Relaxed surfaces of MgGeAl2N4 (Pmn21)

Miller indices refer to the conventional cell with roughly a = 6.4 Å, b = 5.5 Å, c = 5.1 Å. A slab's termination, or an adsorbate's site, needn't be the most stable one. Unless it was free, the lattice is the bulk crystal's, which may come from another functional.

A (012) slab (20 Al, 10 Ge, 10 Mg and 40 N atoms), relaxed in r2SCAN with the first 30 atoms held:
80
Lattice="6.39 0 0 0 12.0149 0 0 0 25.5036" pbc="T T F"
Ge 0 4.056 10.782
Mg 3.195 4.126 10.802
Al 1.603 9.285 11.154
Al 4.787 9.285 11.154
N 3.195 10.353 11.166
N 0 10.242 11.441
N 1.479 3.517 11.762
N 4.911 3.517 11.762
Al 1.592 1.643 11.916
Al 4.798 1.643 11.916
Mg 0 6.835 12.34
Ge 3.195 6.865 12.273
N 1.716 7.962 12.491
N 4.674 7.962 12.491
N 0 0.965 12.742
N 3.195 1.247 12.834
Ge 0 11.136 13.083
Mg 3.195 11.206 13.103
Al 1.603 4.35 13.455
Al 4.787 4.35 13.455
N 3.195 5.419 13.467
N 0 5.308 13.742
N 1.479 10.598 14.063
N 4.911 10.598 14.063
Al 1.592 8.724 14.217
Al 4.798 8.724 14.217
Mg 0 1.901 14.641
Ge 3.195 1.931 14.574
N 1.716 3.027 14.792
N 4.674 3.027 14.792
N 0.769 1.308 7.284
N 5.621 1.308 7.284
Al 1.455 11.69 7.633
Al 4.935 11.69 7.633
Mg 0 4.777 7.824
N 1.692 5.724 7.931
N 4.698 5.724 7.931
Ge 3.195 4.841 7.955
N 3.195 11.193 8.1
N 0 10.715 8.171
Ge 0 8.823 8.36
Mg 3.195 9.125 8.628
N 3.195 3.123 8.683
Al 1.51 2.231 8.766
Al 4.88 2.231 8.766
N 0 3.215 9.161
N 1.498 8.45 9.447
N 4.892 8.45 9.447
Al 1.593 6.567 9.596
Al 4.797 6.567 9.596
Ge 3.195 11.836 10.032
N 1.707 0.876 10.137
N 4.683 0.876 10.137
Mg 0 11.769 10.155
N 0 5.913 10.438
N 3.195 6.168 10.52
N 0 7.979 14.923
N 3.195 8.353 15.117
Ge 0 6.182 15.393
Mg 3.195 6.303 15.436
N 3.195 0.438 15.736
Al 1.588 11.371 15.777
Al 4.802 11.371 15.777
N 0 0.371 15.997
N 1.489 5.624 16.371
N 4.901 5.624 16.371
Al 1.646 3.75 16.581
Al 4.744 3.75 16.581
Ge 3.195 9.086 16.926
N 1.718 10.134 17.106
N 4.672 10.134 17.106
N 0 3.034 17.172
N 3.195 3.202 17.415
Ge 0 1.299 17.629
Mg 3.195 1.257 17.602
Al 1.542 6.778 17.831
Al 4.848 6.778 17.831
Mg 0 9.346 17.768
N 3.195 7.515 17.949
N 0 7.437 18.387

A (113) slab (28 Al, 14 Ge, 14 Mg and 56 N atoms), relaxed in r2SCAN with the first 42 atoms held:
112
Lattice="8.395 0 0 2.1983 13.4297 0 0 0 25.1048" pbc="T T F"
N 3.45 1.878 10.523
Al 7.101 6.381 10.722
N 6.365 8.121 10.728
N 0.556 0.773 10.769
Ge 9.972 12.745 10.856
N 3.431 7.378 11.019
Mg 4.117 5.441 11.148
Al 7.031 11.826 11.24
N 8.938 6.279 11.262
N 8.261 13.247 11.364
Al 1.13 4.47 11.502
Mg 4.045 10.884 11.668
N 5.327 12.513 11.677
Ge 6.584 3.544 11.872
N 6.044 5.317 11.861
Al 9.455 9.914 12.021
N 2.117 11.472 12.09
Al 3.57 2.545 12.289
N 2.834 4.284 12.295
N 7.618 10.366 12.336
Ge 6.441 8.909 12.423
N 8.295 3.542 12.586
Mg 0.585 1.605 12.715
N 5.407 2.443 12.829
Al 3.5 7.989 12.807
N 4.73 9.411 12.931
Al 5.994 0.633 13.069
Mg 8.909 7.047 13.235
N 1.796 8.677 13.244
N 2.513 1.481 13.428
Ge 5.252 13.137 13.438
Al 5.924 6.078 13.588
N 6.981 7.635 13.657
N 7.698 0.448 13.862
N 4.087 6.529 13.903
Al 2.237 12.138 13.855
Ge 2.91 5.072 13.99
N 6.962 13.135 14.153
Mg 7.648 11.198 14.282
Al 8.364 4.153 14.374
N 4.074 12.036 14.396
N 1.199 5.574 14.498
N 7.696 13.1 7.27
Ge 6.537 1.115 7.551
N 2.559 2.034 7.635
Al 9.273 8.316 7.572
N 9.6 10.057 7.558
Mg 1.22 0.531 7.748
Al 3.976 0.874 7.742
N 7.501 8.18 7.666
N 8.112 1.711 7.889
Ge 6.342 6.958 8.003
N 5.259 2.234 8.079
Al 8.53 11.619 8.107
N 4.655 7.433 8.254
Al 3.432 6.151 8.439
N 1.722 6.82 8.446
Mg 8.855 5.15 8.644
N 4.945 13.017 8.673
Al 5.714 3.857 8.912
N 6.856 5.448 8.872
Ge 5.331 11.319 9.002
Ge 2.799 3.021 9.125
N 3.956 4.567 9.148
Al 2.203 10.35 9.091
N 9.979 12.067 9.189
N 7.062 11.121 9.399
Mg 7.651 9.225 9.541
N 4.088 10.131 9.604
Al 8.335 2.244 9.668
N 1.171 3.67 9.782
Al 4.655 8.335 9.918
Mg 5.388 1.389 10.244
N 6.689 2.926 10.201
N 9.596 9.164 10.294
Ge 1.701 7.426 10.353
Al 2.389 0.356 10.477
Al 4.642 10.259 14.62
Mg 5.434 3.256 14.678
N 6.652 4.813 14.775
Ge 1.658 9.309 15.025
N 9.556 11.073 14.973
Al 2.429 2.26 15.222
N 3.452 3.862 15.302
N 6.357 10.008 15.419
N 0.574 2.625 15.489
Al 7.057 8.23 15.498
Ge 7.83 1.095 15.6
N 3.423 9.352 15.703
Al 4.904 0.271 15.939
Mg 4.086 7.471 15.898
N 8.895 8.118 15.946
N 6.1 1.756 16.053
Al 9.405 6.258 16.228
N 5.949 7.159 16.483
N 3.407 1.307 16.579
Ge 6.507 5.471 16.623
N 10.561 13.329 16.829
Al 3.617 4.99 16.886
Ge 6.343 11.085 16.899
Al 9.478 11.758 16.859
N 7.663 12.26 16.954
Mg 4.161 13.246 17.042
Al 4.784 2.535 17.065
N 2.652 6.48 17.063
Mg 8.258 3.326 17.244
N 8.205 5.257 17.24
Al 3.397 10.381 17.266
N 5.172 4.26 17.494
Mg 1.512 8.388 17.733
N 4.811 11.413 17.664
N 1.749 10.361 17.882

A (101) slab (24 Al, 12 Ge, 12 Mg and 48 N atoms), relaxed in r2SCAN with the first 36 atoms held:
96
Lattice="8.1619 0 0 0 10.8891 0 0 0 26.2463" pbc="T T F"
Mg 6.568 0.903 11.135
Mg 2.487 4.542 11.135
Mg 6.568 6.347 11.135
Mg 2.487 9.986 11.135
N 2.098 1.074 11.624
N 6.179 4.37 11.624
N 2.098 6.519 11.624
N 6.179 9.815 11.624
Al 3.767 1.821 12.102
Al 7.848 3.624 12.102
Al 3.767 7.266 12.102
Al 7.848 9.068 12.102
N 7.53 1.86 12.683
N 3.45 3.585 12.683
N 7.53 7.305 12.683
N 3.45 9.029 12.683
Ge 0.937 0.958 13.086
Ge 5.018 4.486 13.086
Ge 0.937 6.403 13.086
Ge 5.018 9.931 13.086
N 4.726 0.857 13.454
N 0.645 4.587 13.454
N 4.726 6.302 13.454
N 0.645 10.032 13.454
Al 6.259 1.821 14.083
Al 2.179 3.624 14.083
Al 6.259 7.266 14.083
Al 2.179 9.068 14.083
N 1.684 1.86 14.523
N 5.765 3.585 14.523
N 1.684 7.305 14.523
N 5.765 9.029 14.523
Mg 3.409 0.903 15.111
Mg 7.49 4.542 15.111
Mg 3.409 6.347 15.111
Mg 7.49 9.986 15.111
Mg 1.259 1.303 7.493
Mg 5.34 9.586 7.493
N 1.024 3.662 7.613
N 5.105 7.228 7.613
N 5.346 0.749 7.689
N 1.265 10.14 7.689
Al 6.598 1.818 8.399
Al 2.643 3.644 8.384
Al 6.724 7.246 8.384
Al 2.517 9.071 8.399
N 6.489 3.568 8.722
N 2.408 7.321 8.722
N 2.641 1.856 8.816
N 6.722 9.033 8.816
Ge 8.108 4.344 8.927
Ge 4.027 6.545 8.927
Ge 4.149 0.885 9.069
Ge 0.068 10.004 9.069
N 7.921 0.952 9.432
N 3.763 4.686 9.411
N 7.844 6.203 9.411
N 3.84 9.937 9.432
Al 5.281 3.691 10.069
Al 1.2 7.198 10.069
Al 1.276 1.883 10.151
Al 5.357 9.007 10.151
N 4.862 1.857 10.543
N 0.781 9.032 10.543
N 0.757 3.619 10.555
N 4.838 7.271 10.555
N 3.026 4.393 15.602
N 7.107 6.497 15.602
N 7.051 1.116 15.655
N 2.97 9.773 15.655
Al 4.675 3.646 16.031
Al 0.594 7.243 16.031
Al 0.588 1.756 16.057
Al 4.669 9.133 16.057
N 4.306 1.887 16.676
N 0.404 3.569 16.684
N 4.485 7.321 16.684
N 0.225 9.002 16.676
Ge 5.894 1.006 17.19
Ge 1.979 4.475 17.169
Ge 6.06 6.414 17.169
Ge 1.813 9.883 17.19
N 1.494 0.782 17.377
N 5.737 4.6 17.428
N 1.656 6.289 17.428
N 5.575 10.107 17.377
Al 2.81 1.902 17.779
Al 7.159 3.446 17.796
Al 3.078 7.443 17.796
Al 6.89 8.987 17.779
N 2.775 3.541 18.539
N 6.856 7.348 18.539
N 6.346 2.092 18.611
N 2.265 8.797 18.611
Mg 4.758 3.448 18.843
Mg 0.677 7.441 18.843

A (012) slab (20 Al, 10 Ge, 10 Mg and 40 N atoms), relaxed in r2SCAN with the first 32 atoms held:
80
Lattice="6.39 0 0 0 12.0149 0 0 0 25.4728" pbc="T T F"
Mg 0 6.835 10.647
Ge 3.195 6.865 10.58
N 1.716 7.962 10.797
N 4.674 7.962 10.797
N 0 0.965 11.049
N 3.195 1.247 11.14
Ge 0 11.136 11.39
Mg 3.195 11.206 11.41
Al 1.603 4.35 11.762
Al 4.787 4.35 11.762
N 3.195 5.419 11.773
N 0 5.308 12.048
N 1.479 10.598 12.37
N 4.911 10.598 12.37
Al 1.592 8.724 12.524
Al 4.798 8.724 12.524
Mg 0 1.901 12.948
Ge 3.195 1.931 12.881
N 1.716 3.027 13.098
N 4.674 3.027 13.098
N 0 8.046 13.35
N 3.195 8.328 13.441
Ge 0 6.202 13.691
Mg 3.195 6.272 13.711
N 3.195 0.484 14.074
Al 1.603 11.431 14.063
Al 4.787 11.431 14.063
N 0 0.373 14.349
N 1.479 5.663 14.671
N 4.911 5.663 14.671
Al 1.592 3.789 14.825
Al 4.798 3.789 14.825
N 3.195 3.227 7.209
Al 1.681 2.353 7.458
Al 4.709 2.353 7.458
N 0 3.038 7.465
N 0.763 8.395 7.932
N 5.627 8.395 7.932
Ge 3.195 11.679 8.093
Al 1.466 6.751 8.154
Al 4.924 6.751 8.154
N 1.718 0.812 8.483
N 4.672 0.812 8.483
Mg 0 11.828 8.489
N 0 5.787 8.724
N 3.195 6.325 8.695
Mg 3.195 4.201 9.008
Ge 0 3.969 9.065
Al 1.535 9.301 9.428
Al 4.855 9.301 9.428
N 3.195 10.247 9.378
N 0 10.295 9.773
N 1.508 3.513 10.031
N 4.882 3.513 10.031
Al 1.611 1.619 10.243
Al 4.779 1.619 10.243
Ge 3.195 9.027 15.203
Mg 0 9.053 15.337
N 1.73 10.1 15.368
N 4.66 10.1 15.368
N 0 3.103 15.633
N 3.195 3.387 15.737
Ge 0 1.224 16.038
Mg 3.195 1.337 16.097
Al 1.562 6.475 16.381
Al 4.828 6.475 16.381
N 3.195 7.504 16.386
N 0 7.46 16.648
N 1.5 0.695 16.886
N 4.89 0.695 16.886
Al 1.632 10.899 17.178
Al 4.758 10.899 17.178
Ge 3.195 4.388 17.283
Mg 0 4.063 17.484
N 1.663 5.142 17.681
N 4.727 5.142 17.681
N 0 10.112 17.716
N 3.195 10.288 17.96
Mg 3.195 8.378 18.228
Ge 0 8.424 18.298
